Relaxed structures: Fm-3m AgCl(100) on P42/nmc Zn3P2(100)

6 cells of AgCl(100) on 1 of Zn3P2(100), with [011] along [010]; the film is strained by +2.8% and −3.1% in the plane and +0.3% along its normal. The learned potential PET-MAD placed the film on the substrate, for up to three pairs of terminations. DFT then relaxed up to 6 Å on each side of the interface, with the rest of the substrate held and the rest of the film rigid, and the same atoms of each slab alone.

The interface (48 Ag, 48 Cl, 48 P and 72 Zn atoms), relaxed in r2SCAN+rVV10:
216
Lattice="7.9961 0 0 0 11.3062 0 0 0 57.6" pbc="T T F"
P 3.99 2.56 6.73
P 0.003 3.18 6.776
P 4 8.448 6.846
P 0 8.482 6.828
Zn 1.988 7.54 7.256
Zn 6.008 7.536 7.256
Zn 2.529 4.128 7.526
Zn 5.471 4.112 7.53
Zn 1.491 1.637 7.564
Zn 6.547 1.628 7.585
Zn 0.003 10.111 8.435
Zn 3.995 10.134 8.37
Zn 4.008 1.658 8.946
Zn 0.01 4.201 8.976
P 5.988 5.747 9.017
P 2.014 5.752 9.022
Zn 0.001 7.161 9.035
P 2.012 11.27 9.023
P 5.982 11.266 9.025
Zn 4.002 7.196 9.083
P 7.995 2.925 10.945
Zn 1.729 1.329 11.003
Zn 6.274 1.325 11.004
P 3.996 2.827 10.953
Zn 2.301 4.459 11
Zn 5.705 4.453 10.998
P 0.005 8.497 10.981
P 4.004 8.492 11.029
Zn 2.005 9.634 11.037
Zn 6.003 9.634 11.04
Zn 3.998 6.86 12.715
Zn 0 6.96 12.717
P 2.03 0 12.946
P 5.967 0 12.946
Zn 3.998 1.656 12.951
Zn 0 3.997 13.003
P 1.969 5.653 13.007
P 6.028 5.653 13.007
Zn 3.998 9.999 13.237
Zn 0 10.1 13.238
Zn 1.738 1.206 14.976
Zn 6.259 1.206 14.976
P 0 2.788 14.976
P 3.998 2.774 14.976
Zn 2.259 4.346 14.976
Zn 5.737 4.346 14.976
Zn 1.973 7.309 14.976
Zn 6.023 7.309 14.976
P 3.998 8.427 14.976
P 0 8.518 14.976
Zn 3.998 9.999 16.715
Zn 0 10.1 16.713
Zn 0 3.997 16.949
P 1.969 5.653 16.944
P 6.028 5.653 16.944
P 2.03 0 17.005
P 5.967 0 17.005
Zn 3.998 1.656 17.001
Zn 3.998 6.86 17.236
Zn 0 6.96 17.235
Zn 1.739 1.307 18.974
Zn 6.257 1.307 18.974
P 0 2.879 18.974
P 3.998 2.865 18.974
Zn 2.261 4.447 18.974
Zn 5.736 4.447 18.974
P 3.998 8.441 18.974
P 0 8.532 18.974
Zn 2.025 9.65 18.974
Zn 5.971 9.65 18.974
Zn 3.998 6.86 20.711
Zn 0 6.96 20.713
P 2.03 0 20.942
P 5.967 0 20.942
Zn 3.998 1.656 20.947
Zn 0 3.997 20.999
P 1.969 5.653 21.003
P 6.028 5.653 21.003
Zn 3.998 9.999 21.233
Zn 0 10.1 21.234
Zn 1.738 1.206 22.972
Zn 6.259 1.206 22.972
P 0 2.788 22.972
P 3.998 2.774 22.972
Zn 2.259 4.346 22.972
Zn 5.737 4.346 22.972
Zn 1.973 7.309 22.972
Zn 6.023 7.309 22.972
P 3.998 8.427 22.972
P 0 8.518 22.972
Zn 3.997 9.996 24.72
Zn 0 10.069 24.752
P 1.955 5.667 24.896
P 6.041 5.667 24.897
Zn 3.999 1.658 25.016
Zn 7.995 3.993 24.982
P 2.033 11.301 24.985
P 5.963 11.3 24.983
Zn 3.998 6.832 25.204
Zn 0 7.009 25.186
Zn 1.746 1.368 26.879
Zn 6.252 1.366 26.878
Zn 2.231 4.459 26.899
Zn 5.765 4.463 26.902
P 0 8.586 26.911
P 3.999 2.914 27.003
P 3.999 8.362 27.025
Zn 2.032 9.641 27.041
Zn 5.965 9.641 27.04
P -0.001 2.906 27.085
Zn 7.992 6.853 28.396
Zn 3.996 6.578 28.602
P 2.12 0.063 28.846
P 5.878 0.062 28.845
P 1.891 5.615 28.915
P 6.099 5.615 28.922
Zn 4 1.654 28.95
Zn 3.999 9.916 28.985
Zn 7.993 3.963 29.194
Zn 0.001 10.803 29.509
Ag 2 7.415 30.684
Ag 6.013 7.415 30.695
Ag 2.013 4.308 31.023
Ag 5.996 4.318 31.041
Cl 0.001 2.361 31.235
Cl 4.001 2.435 31.197
Cl 0.004 9.216 31.222
Cl 4.001 9.171 31.205
Ag 2.021 0.365 31.336
Ag 5.981 0.364 31.336
Cl 4 5.866 31.996
Cl 0.014 5.974 32.031
Cl 2.002 0.249 33.872
Cl 5.994 0.248 33.872
Ag 0 9.633 34.141
Ag 3.999 2.141 34.222
Ag 0.001 2.162 34.166
Cl 5.991 3.869 34.25
Ag 3.999 9.663 34.164
Cl 2.01 3.868 34.256
Cl 2.014 7.955 34.32
Cl 5.985 7.951 34.317
Ag 3.983 5.923 34.475
Ag 7.981 5.899 34.493
Ag 2.02 0.329 37.004
Ag 6.019 0.329 37.004
Cl 0.021 2.213 37.004
Cl 4.019 2.213 37.004
Ag 2.02 4.098 37.004
Ag 6.019 4.098 37.004
Cl 0.021 5.982 37.004
Cl 4.019 5.982 37.004
Ag 2.02 7.866 37.004
Ag 6.019 7.866 37.004
Cl 0.021 9.751 37.004
Cl 4.019 9.751 37.004
Cl 2.02 0.329 39.764
Cl 6.019 0.329 39.764
Ag 0.021 2.213 39.764
Ag 4.019 2.213 39.764
Cl 2.02 4.098 39.764
Cl 6.019 4.098 39.764
Ag 0.021 5.982 39.764
Ag 4.019 5.982 39.764
Cl 2.02 7.866 39.764
Cl 6.019 7.866 39.764
Ag 0.021 9.751 39.764
Ag 4.019 9.751 39.764
Ag 2.02 0.329 42.524
Ag 6.019 0.329 42.524
Cl 0.021 2.213 42.524
Cl 4.019 2.213 42.524
Ag 2.02 4.098 42.524
Ag 6.019 4.098 42.524
Cl 0.021 5.982 42.524
Cl 4.019 5.982 42.524
Ag 2.02 7.866 42.524
Ag 6.019 7.866 42.524
Cl 0.021 9.751 42.524
Cl 4.019 9.751 42.524
Cl 2.02 0.329 45.284
Cl 6.019 0.329 45.284
Ag 0.021 2.213 45.284
Ag 4.019 2.213 45.284
Cl 2.02 4.098 45.284
Cl 6.019 4.098 45.284
Ag 0.021 5.982 45.284
Ag 4.019 5.982 45.284
Cl 2.02 7.866 45.284
Cl 6.019 7.866 45.284
Ag 0.021 9.751 45.284
Ag 4.019 9.751 45.284
Cl 0.041 2.229 48.007
Cl 4.039 2.229 48.007
Cl 0.041 5.998 48.007
Cl 4.039 5.998 48.007
Cl 0.041 9.767 48.007
Cl 4.039 9.767 48.007
Ag 2.04 0.341 48.136
Ag 6.038 0.341 48.136
Ag 2.04 4.109 48.136
Ag 6.038 4.109 48.136
Ag 2.04 7.878 48.136
Ag 6.038 7.878 48.136
Ag 0.026 2.224 50.709
Ag 4.024 2.224 50.709
Ag 0.026 5.993 50.709
Ag 4.024 5.993 50.709
Ag 0.026 9.762 50.709
Ag 4.024 9.762 50.709
Cl 2.026 0.345 50.919
Cl 6.024 0.345 50.919
Cl 2.026 4.114 50.919
Cl 6.024 4.114 50.919
Cl 2.026 7.883 50.919
Cl 6.024 7.883 50.919

The strained slab of Fm-3m AgCl(100) alone (48 Ag and 48 Cl atoms), relaxed in r2SCAN+rVV10:
96
Lattice="7.9961 0 0 0 11.3062 0 0 0 33.6" pbc="T T F"
Cl 0.062 3.307 7
Cl 0.102 7.078 6.997
Cl 0.067 10.847 7.004
Cl 4.049 2.675 7.128
Cl 4.081 6.442 7.138
Cl 4.1 10.211 7.137
Ag 2.001 1.205 7.381
Ag 6.122 1.224 7.401
Ag 2.012 4.979 7.391
Ag 6.139 4.986 7.383
Ag 6.134 8.712 7.369
Ag 2.006 8.797 7.416
Ag 0.072 2.234 9.709
Ag 0.074 6 9.699
Ag 0.075 9.774 9.721
Ag 4.071 2.251 9.896
Ag 4.073 6.02 9.903
Ag 4.075 9.784 9.901
Cl 2.049 0.358 9.984
Cl 6.097 0.362 9.988
Cl 2.04 4.125 9.984
Cl 6.091 4.129 9.984
Cl 2.052 7.892 9.987
Cl 6.108 7.899 9.983
Ag 2.06 0.363 12.692
Ag 6.058 0.363 12.692
Cl 0.061 2.248 12.692
Cl 4.059 2.248 12.692
Ag 2.06 4.132 12.692
Ag 6.058 4.132 12.692
Cl 0.061 6.016 12.692
Cl 4.059 6.016 12.692
Ag 2.06 7.901 12.692
Ag 6.058 7.901 12.692
Cl 0.061 9.785 12.692
Cl 4.059 9.785 12.692
Cl 2.06 0.363 15.452
Cl 6.058 0.363 15.452
Ag 0.061 2.248 15.452
Ag 4.059 2.248 15.452
Cl 2.06 4.132 15.452
Cl 6.058 4.132 15.452
Ag 0.061 6.016 15.452
Ag 4.059 6.016 15.452
Cl 2.06 7.901 15.452
Cl 6.058 7.901 15.452
Ag 0.061 9.785 15.452
Ag 4.059 9.785 15.452
Ag 2.06 0.363 18.212
Ag 6.058 0.363 18.212
Cl 0.061 2.248 18.212
Cl 4.059 2.248 18.212
Ag 2.06 4.132 18.212
Ag 6.058 4.132 18.212
Cl 0.061 6.016 18.212
Cl 4.059 6.016 18.212
Ag 2.06 7.901 18.212
Ag 6.058 7.901 18.212
Cl 0.061 9.785 18.212
Cl 4.059 9.785 18.212
Cl 2.06 0.363 20.972
Cl 6.058 0.363 20.972
Ag 0.061 2.248 20.972
Ag 4.059 2.248 20.972
Cl 2.06 4.132 20.972
Cl 6.058 4.132 20.972
Ag 0.061 6.016 20.972
Ag 4.059 6.016 20.972
Cl 2.06 7.901 20.972
Cl 6.058 7.901 20.972
Ag 0.061 9.785 20.972
Ag 4.059 9.785 20.972
Cl 0.081 2.264 23.696
Cl 4.079 2.264 23.696
Cl 0.081 6.033 23.696
Cl 4.079 6.033 23.696
Cl 0.081 9.801 23.696
Cl 4.079 9.801 23.696
Ag 2.08 0.375 23.824
Ag 6.078 0.375 23.824
Ag 2.08 4.144 23.824
Ag 6.078 4.144 23.824
Ag 2.08 7.913 23.824
Ag 6.078 7.913 23.824
Ag 0.066 2.259 26.397
Ag 4.064 2.259 26.397
Ag 0.066 6.027 26.397
Ag 4.064 6.027 26.397
Ag 0.066 9.796 26.397
Ag 4.064 9.796 26.397
Cl 2.065 0.38 26.607
Cl 6.063 0.38 26.607
Cl 2.065 4.149 26.607
Cl 6.063 4.149 26.607
Cl 2.065 7.917 26.607
Cl 6.063 7.917 26.607

The interface (48 Ag, 48 Cl, 48 P and 72 Zn atoms), relaxed in r2SCAN+rVV10:
216
Lattice="7.9961 0 0 0 11.3062 0 0 0 60.48" pbc="T T F"
P 1.868 5.682 7.574
P 6.143 5.693 7.576
Zn 0.001 4.267 7.703
Zn 4.002 6.515 7.885
Zn 0.012 6.919 8.252
P 4.002 2.763 9.45
P 0 2.755 9.454
P 4.002 8.327 9.464
Zn 2.422 4.658 9.578
Zn 5.589 4.655 9.575
P 0.006 8.652 9.727
Zn 1.945 1.69 9.937
Zn 6.054 1.685 9.932
Zn 2.117 9.416 10.05
Zn 5.89 9.411 10.044
Zn 4.002 6.843 11.3
Zn 0.002 6.969 11.391
Zn 0.009 3.934 11.548
P 2.046 0.014 11.575
P 5.97 0.012 11.572
Zn 4.006 1.81 11.61
P 1.957 5.619 11.707
P 6.043 5.62 11.706
Zn 0.01 10.103 11.916
Zn 4.009 10.144 12.101
Zn 1.738 1.206 13.648
Zn 6.259 1.206 13.648
P 0 2.788 13.648
P 3.998 2.774 13.648
Zn 2.259 4.346 13.648
Zn 5.737 4.346 13.648
Zn 1.973 7.309 13.648
Zn 6.023 7.309 13.648
P 3.998 8.427 13.648
P 0 8.518 13.648
Zn 3.998 9.999 15.388
Zn 0 10.1 15.386
Zn 0 3.997 15.622
P 1.969 5.653 15.617
P 6.028 5.653 15.617
P 2.03 0 15.678
P 5.967 0 15.678
Zn 3.998 1.656 15.673
Zn 3.998 6.86 15.909
Zn 0 6.96 15.907
Zn 1.739 1.307 17.646
Zn 6.257 1.307 17.646
P 0 2.879 17.646
P 3.998 2.865 17.646
Zn 2.261 4.447 17.646
Zn 5.736 4.447 17.646
P 3.998 8.441 17.646
P 0 8.532 17.646
Zn 2.025 9.65 17.646
Zn 5.971 9.65 17.646
Zn 3.998 6.86 19.384
Zn 0 6.96 19.386
P 2.03 0 19.615
P 5.967 0 19.615
Zn 3.998 1.656 19.619
Zn 0 3.997 19.671
P 1.969 5.653 19.676
P 6.028 5.653 19.676
Zn 3.998 9.999 19.905
Zn 0 10.1 19.907
Zn 1.738 1.206 21.644
Zn 6.259 1.206 21.644
P 0 2.788 21.644
P 3.998 2.774 21.644
Zn 2.259 4.346 21.644
Zn 5.737 4.346 21.644
Zn 1.973 7.309 21.644
Zn 6.023 7.309 21.644
P 3.998 8.427 21.644
P 0 8.518 21.644
Zn 3.998 9.999 23.384
Zn 0 10.1 23.382
Zn 0 3.997 23.617
P 1.969 5.653 23.613
P 6.028 5.653 23.613
P 2.03 0 23.674
P 5.967 0 23.674
Zn 3.998 1.656 23.669
Zn 3.998 6.86 23.905
Zn 0 6.96 23.903
Zn 1.739 1.307 25.642
Zn 6.257 1.307 25.642
P 0 2.879 25.642
P 3.998 2.865 25.642
Zn 2.261 4.447 25.642
Zn 5.736 4.447 25.642
P 3.998 8.441 25.642
P 0 8.532 25.642
Zn 2.025 9.65 25.642
Zn 5.971 9.65 25.642
Zn 7.976 6.987 27.425
Zn 3.98 6.928 27.455
P 2.059 0.019 27.578
P 5.996 0.03 27.612
Zn 7.966 4.057 27.597
Zn 4.018 1.681 27.673
P 1.96 5.661 27.699
P 6.005 5.671 27.683
Zn 4.029 10.035 27.911
Zn 0.021 10.068 27.862
Zn 2.128 4 29.331
Zn 5.881 4.12 29.444
P 7.981 2.757 29.565
Zn 1.995 7.385 29.624
Zn 6.016 7.424 29.613
P 0.017 8.517 29.589
P 3.998 8.47 29.604
Zn 1.531 0.926 29.675
Zn 6.322 1.03 29.749
P 4.03 2.801 29.748
Zn 7.96 9.99 31.385
Ag 0.466 3.985 31.547
Cl 6.186 5.805 31.47
Zn 3.958 9.887 31.456
Zn 3.924 1.357 31.553
Cl 2.139 5.931 31.656
P 1.972 11.227 31.724
P 5.935 11.187 31.742
Ag 4.288 5.225 33.043
Ag 1.026 1.542 33.24
Cl 0.115 8.535 33.399
Cl 3.991 8.514 33.468
Cl 3.674 2.877 33.58
Ag 6.051 1.12 33.777
Cl 7.605 3.56 33.898
Ag 6.104 7.143 34.046
Ag 2.045 6.884 34.14
Ag 0.082 10.791 35.01
Cl 5.714 5.502 36.087
Ag 3.898 10.952 36.146
Cl 1.71 1.326 36.171
Cl 1.894 5.365 36.192
Cl 5.743 1.591 36.252
Ag 3.682 3.334 36.259
Ag 7.907 7.27 36.298
Ag 4.015 7.509 36.272
Cl 1.944 9.117 36.321
Cl 6.115 9.331 36.268
Ag 7.874 3.417 36.431
Ag 1.868 1.623 38.988
Ag 5.866 1.623 38.988
Cl 3.867 3.507 38.988
Cl 7.865 3.507 38.988
Ag 1.868 5.391 38.988
Ag 5.866 5.391 38.988
Cl 3.867 7.276 38.988
Cl 7.865 7.276 38.988
Ag 1.868 9.16 38.988
Ag 5.866 9.16 38.988
Cl 3.867 11.044 38.988
Cl 7.865 11.044 38.988
Cl 1.868 1.623 41.748
Cl 5.866 1.623 41.748
Ag 3.867 3.507 41.748
Ag 7.865 3.507 41.748
Cl 1.868 5.391 41.748
Cl 5.866 5.391 41.748
Ag 3.867 7.276 41.748
Ag 7.865 7.276 41.748
Cl 1.868 9.16 41.748
Cl 5.866 9.16 41.748
Ag 3.867 11.044 41.748
Ag 7.865 11.044 41.748
Ag 1.868 1.623 44.508
Ag 5.866 1.623 44.508
Cl 3.867 3.507 44.508
Cl 7.865 3.507 44.508
Ag 1.868 5.391 44.508
Ag 5.866 5.391 44.508
Cl 3.867 7.276 44.508
Cl 7.865 7.276 44.508
Ag 1.868 9.16 44.508
Ag 5.866 9.16 44.508
Cl 3.867 11.044 44.508
Cl 7.865 11.044 44.508
Cl 1.868 1.623 47.268
Cl 5.866 1.623 47.268
Ag 3.867 3.507 47.268
Ag 7.865 3.507 47.268
Cl 1.868 5.391 47.268
Cl 5.866 5.391 47.268
Ag 3.867 7.276 47.268
Ag 7.865 7.276 47.268
Cl 1.868 9.16 47.268
Cl 5.866 9.16 47.268
Ag 3.867 11.044 47.268
Ag 7.865 11.044 47.268
Cl 3.887 3.523 49.991
Cl 7.885 3.523 49.991
Cl 3.887 7.292 49.991
Cl 7.885 7.292 49.991
Cl 3.887 11.06 49.991
Cl 7.885 11.06 49.991
Ag 1.887 1.634 50.12
Ag 5.885 1.634 50.12
Ag 1.887 5.403 50.12
Ag 5.885 5.403 50.12
Ag 1.887 9.172 50.12
Ag 5.885 9.172 50.12
Ag 3.872 3.518 52.693
Ag 7.87 3.518 52.693
Ag 3.872 7.287 52.693
Ag 7.87 7.287 52.693
Ag 3.872 11.056 52.693
Ag 7.87 11.056 52.693
Cl 1.873 1.639 52.903
Cl 5.871 1.639 52.903
Cl 1.873 5.408 52.903
Cl 5.871 5.408 52.903
Cl 1.873 9.177 52.903
Cl 5.871 9.177 52.903

The interface (48 Ag, 48 Cl, 48 P and 72 Zn atoms), relaxed in r2SCAN+rVV10:
216
Lattice="7.9961 0 0 0 11.3062 0 0 0 57.6" pbc="T T F"
P 1.839 5.68 6.795
P 6.174 5.688 6.8
P 2.176 11.277 6.895
P 5.828 11.275 6.896
Zn 0.004 4.202 6.955
Zn 4.002 1.472 7.18
Zn 4.003 6.363 7.194
Zn 4 9.873 7.171
Zn 0.003 10.644 7.222
Zn 0.013 6.938 7.463
P 0.004 2.759 8.78
Zn 2.233 4.597 8.828
Zn 5.778 4.595 8.828
Zn 1.818 1.324 8.935
Zn 6.189 1.324 8.934
P 4.003 2.999 8.889
P 4.011 8.226 8.851
P 0.014 8.713 8.92
Zn 2.134 9.66 9.044
Zn 5.886 9.661 9.033
Zn 4.002 6.705 10.677
Zn 0.003 7.058 10.7
Zn 4.005 1.707 10.844
Zn 0.009 3.899 10.834
P 2.069 0.017 10.894
P 5.94 0.014 10.893
P 1.908 5.642 10.954
P 6.093 5.642 10.953
Zn 0.008 10.118 11.148
Zn 4.006 10.014 11.218
Zn 1.738 1.206 12.898
Zn 6.259 1.206 12.898
P 0 2.788 12.898
P 3.998 2.774 12.898
Zn 2.259 4.346 12.898
Zn 5.737 4.346 12.898
Zn 1.973 7.309 12.898
Zn 6.023 7.309 12.898
P 3.998 8.427 12.898
P 0 8.518 12.898
Zn 3.998 9.999 14.637
Zn 0 10.1 14.636
P 2.03 0 14.928
P 5.967 0 14.928
Zn 3.998 1.656 14.923
Zn 0 3.997 14.871
P 1.969 5.653 14.867
P 6.028 5.653 14.867
Zn 3.998 6.86 15.159
Zn 0 6.96 15.157
Zn 1.739 1.307 16.896
Zn 6.257 1.307 16.896
P 0 2.879 16.896
P 3.998 2.865 16.896
Zn 2.261 4.447 16.896
Zn 5.736 4.447 16.896
P 3.998 8.441 16.896
P 0 8.532 16.896
Zn 2.025 9.65 16.896
Zn 5.971 9.65 16.896
Zn 3.998 6.86 18.634
Zn 0 6.96 18.635
P 2.03 0 18.865
P 5.967 0 18.865
Zn 3.998 1.656 18.869
Zn 0 3.997 18.921
P 1.969 5.653 18.926
P 6.028 5.653 18.926
Zn 3.998 9.999 19.155
Zn 0 10.1 19.157
Zn 1.738 1.206 20.894
Zn 6.259 1.206 20.894
P 0 2.788 20.894
P 3.998 2.774 20.894
Zn 2.259 4.346 20.894
Zn 5.737 4.346 20.894
Zn 1.973 7.309 20.894
Zn 6.023 7.309 20.894
P 3.998 8.427 20.894
P 0 8.518 20.894
Zn 3.998 9.999 22.634
Zn 0 10.1 22.632
P 2.03 0 22.924
P 5.967 0 22.924
Zn 3.998 1.656 22.919
Zn 0 3.997 22.867
P 1.969 5.653 22.863
P 6.028 5.653 22.863
Zn 3.998 6.86 23.155
Zn 0 6.96 23.153
Zn 1.729 1.314 24.881
Zn 6.266 1.314 24.881
P 3.998 2.837 24.913
P 0 2.9 24.912
Zn 2.267 4.421 24.866
Zn 5.728 4.421 24.866
P 0 8.514 24.871
P 3.998 8.463 24.854
Zn 2.009 9.641 24.889
Zn 5.987 9.642 24.889
Zn 3.997 6.956 26.648
Zn 7.995 6.991 26.656
P 2.01 0.023 26.861
P 5.985 0.023 26.861
Zn 3.998 1.657 26.902
Zn 0 4.062 26.924
P 1.995 5.63 26.903
P 6 5.63 26.903
Zn 3.998 10.086 27.156
Zn 0 10.191 27.304
Zn 1.997 7.457 28.525
Zn 5.995 7.457 28.525
Zn 1.796 1.37 28.801
Zn 6.199 1.371 28.801
Zn 2.217 4.224 28.771
Zn 5.779 4.224 28.771
P 3.996 8.476 28.809
P 7.994 8.461 28.838
P 3.998 2.708 29.002
P 0 2.888 28.975
Ag 3.997 10.071 30.74
Ag 7.995 9.992 30.79
Ag 3.998 7.019 30.936
Cl 1.937 0.504 31.003
Cl 6.056 0.505 31.003
Cl 2.07 5.125 30.984
Cl 5.925 5.126 30.984
Ag 0.001 6.928 30.96
Ag 3.996 2.557 31.45
Ag -0.001 3.052 31.42
Cl 2.001 8.491 31.969
Cl 5.995 8.492 31.969
Cl 3.981 2.832 33.922
Cl 7.979 2.794 33.898
Ag 1.982 0.89 34.058
Ag 6.002 0.888 34.056
Ag 2.001 4.732 34.051
Ag 5.983 4.729 34.053
Cl 3.997 6.426 34.201
Cl 7.994 6.393 34.161
Cl 3.995 10.541 34.187
Cl 7.995 10.499 34.216
Ag 2.004 8.476 34.427
Ag 5.989 8.478 34.427
Cl 1.992 0.9 36.926
Cl 5.99 0.9 36.926
Ag 3.991 2.785 36.926
Ag 7.989 2.785 36.926
Cl 1.992 4.669 36.926
Cl 5.99 4.669 36.926
Ag 3.991 6.554 36.926
Ag 7.989 6.554 36.926
Cl 1.992 8.438 36.926
Cl 5.99 8.438 36.926
Ag 3.991 10.322 36.926
Ag 7.989 10.322 36.926
Ag 1.992 0.9 39.686
Ag 5.99 0.9 39.686
Cl 3.991 2.785 39.686
Cl 7.989 2.785 39.686
Ag 1.992 4.669 39.686
Ag 5.99 4.669 39.686
Cl 3.991 6.554 39.686
Cl 7.989 6.554 39.686
Ag 1.992 8.438 39.686
Ag 5.99 8.438 39.686
Cl 3.991 10.322 39.686
Cl 7.989 10.322 39.686
Cl 1.992 0.9 42.446
Cl 5.99 0.9 42.446
Ag 3.991 2.785 42.446
Ag 7.989 2.785 42.446
Cl 1.992 4.669 42.446
Cl 5.99 4.669 42.446
Ag 3.991 6.554 42.446
Ag 7.989 6.554 42.446
Cl 1.992 8.438 42.446
Cl 5.99 8.438 42.446
Ag 3.991 10.322 42.446
Ag 7.989 10.322 42.446
Ag 1.992 0.9 45.206
Ag 5.99 0.9 45.206
Cl 3.991 2.785 45.206
Cl 7.989 2.785 45.206
Ag 1.992 4.669 45.206
Ag 5.99 4.669 45.206
Cl 3.991 6.554 45.206
Cl 7.989 6.554 45.206
Ag 1.992 8.438 45.206
Ag 5.99 8.438 45.206
Cl 3.991 10.322 45.206
Cl 7.989 10.322 45.206
Cl 2.012 0.916 47.93
Cl 6.01 0.916 47.93
Cl 2.012 4.685 47.93
Cl 6.01 4.685 47.93
Cl 2.012 8.454 47.93
Cl 6.01 8.454 47.93
Ag 0.013 2.797 48.058
Ag 4.011 2.797 48.058
Ag 0.013 6.565 48.058
Ag 4.011 6.565 48.058
Ag 0.013 10.334 48.058
Ag 4.011 10.334 48.058
Ag 1.997 0.912 50.631
Ag 5.995 0.912 50.631
Ag 1.997 4.68 50.631
Ag 5.995 4.68 50.631
Ag 1.997 8.449 50.631
Ag 5.995 8.449 50.631
Cl 3.996 2.801 50.841
Cl 7.994 2.801 50.841
Cl 3.996 6.57 50.841
Cl 7.994 6.57 50.841
Cl 3.996 10.339 50.841
Cl 7.994 10.339 50.841
